Relaxed structures: Sr2Sc2CAs2

One point defect at a time was put into Sr2Sc2CAs2: C vacancy; Sc vacancy (3-fold site). The perfect cell has 28 atoms. Its lattice was held, and the atoms relaxed.

A neutral C vacancy in Sr2Sc2CAs2 (P-6m2), 28-atom cell, relaxed in r2SCAN (VASP):
{"group": "P-6m2", "cell": {"a": 8.123, "c": 12.559}, "sites": [["As", "2h", "1/3", "2/3", 0.3759], ["As", "6n", 0.3345, 0.1673, 0.3784], ["C", "3j", 0.5013, 0.0026, 0], ["Sc", "1b", 0, 0, 0.5], ["Sc", "1c", "1/3", "2/3", 0], ["Sc", "3j", 0.3744, 0.1872, 0], ["Sc", "3k", 0.0019, 0.501, 0.5], ["Sr", "2g", 0, 0, 0.2292], ["Sr", "6n", 0.0002, 0.5001, 0.2241]]}

A neutral C vacancy in Sr2Sc2CAs2 (P-6m2), 28-atom cell, relaxed in PBEsol (VASP):
{"group": "P-6m2", "cell": {"a": 8.022, "c": 12.471}, "sites": [["As", "2h", "1/3", "2/3", 0.3769], ["As", "6n", 0.3344, 0.1672, 0.3793], ["C", "3j", 0.5009, 0.0018, 0], ["Sc", "1b", 0, 0, 0.5], ["Sc", "1c", "1/3", "2/3", 0], ["Sc", "3j", 0.3741, 0.187, 0], ["Sc", "3k", 0.0022, 0.5011, 0.5], ["Sr", "2g", 0, 0, 0.2274], ["Sr", "6n", 0.0003, 0.5001, 0.2229]]}

A neutral Sc vacancy (3-fold site) in Sr2Sc2CAs2 (P-6m2), 28-atom cell, relaxed in r2SCAN (VASP) (doubtful: the cell, or its vacuum, may be too small for this result):
27
Lattice="8.1229 0 0 -4.0615 7.0346 0 0 0 12.5588" pbc="T T T"
C 7.533 0.357 0.015
C 4.042 0.55 0.015
Sc 4.881 2.67 0.015
C 3.546 4.273 0.015
Sc -3.109 5.913 0.015
Sc 1.988 5.918 0.015
C -0.868 6.619 0.015
Sr 2.02 1.216 2.545
Sr 6.254 1.042 2.744
Sr -0.326 4.73 2.751
Sr 3.774 4.584 2.894
As 0.013 2.389 4.603
As 4.044 2.227 4.669
As -2.245 5.932 4.69
As 1.834 5.842 4.88
Sc 1.919 1.215 6.295
Sc 6.057 1.25 6.295
Sc -0.206 4.609 6.295
Sc 3.99 4.614 6.295
As 1.834 5.842 7.71
As 4.044 2.227 7.921
As -2.245 5.932 7.9
As 0.013 2.389 7.987
Sr 3.774 4.584 9.696
Sr 6.254 1.042 9.846
Sr -0.326 4.73 9.838
Sr 2.02 1.216 10.044

A neutral Sc vacancy (3-fold site) in Sr2Sc2CAs2 (P-6m2), 28-atom cell, relaxed in PBEsol (VASP) (doubtful: the cell, or its vacuum, may be too small for this result):
27
Lattice="8.0224 0 0 -4.0112 6.9476 0 0 0 12.4713" pbc="T T T"
C 7.3 0.399 0.015
C 3.917 0.511 0.015
Sc 4.817 2.552 0.015
C 3.473 4.195 0.015
Sc 1.857 5.831 0.015
Sc -3.165 5.874 0.015
C -0.962 6.479 0.015
Sr 2.079 1.199 2.441
Sr 6.241 0.997 2.711
Sr -0.377 4.672 2.654
Sr 3.679 4.498 2.853
As 0.093 2.4 4.548
As -2.226 5.896 4.618
As 4.063 2.196 4.666
As 1.824 5.779 4.927
Sc 1.924 1.214 6.251
Sc 6.084 1.287 6.251
Sc -0.243 4.563 6.251
Sc 4.007 4.574 6.251
As 1.824 5.779 7.575
As 4.063 2.196 7.836
As -2.226 5.896 7.884
As 0.093 2.4 7.954
Sr 3.679 4.498 9.649
Sr 6.241 0.997 9.791
Sr -0.377 4.672 9.848
Sr 2.079 1.199 10.061
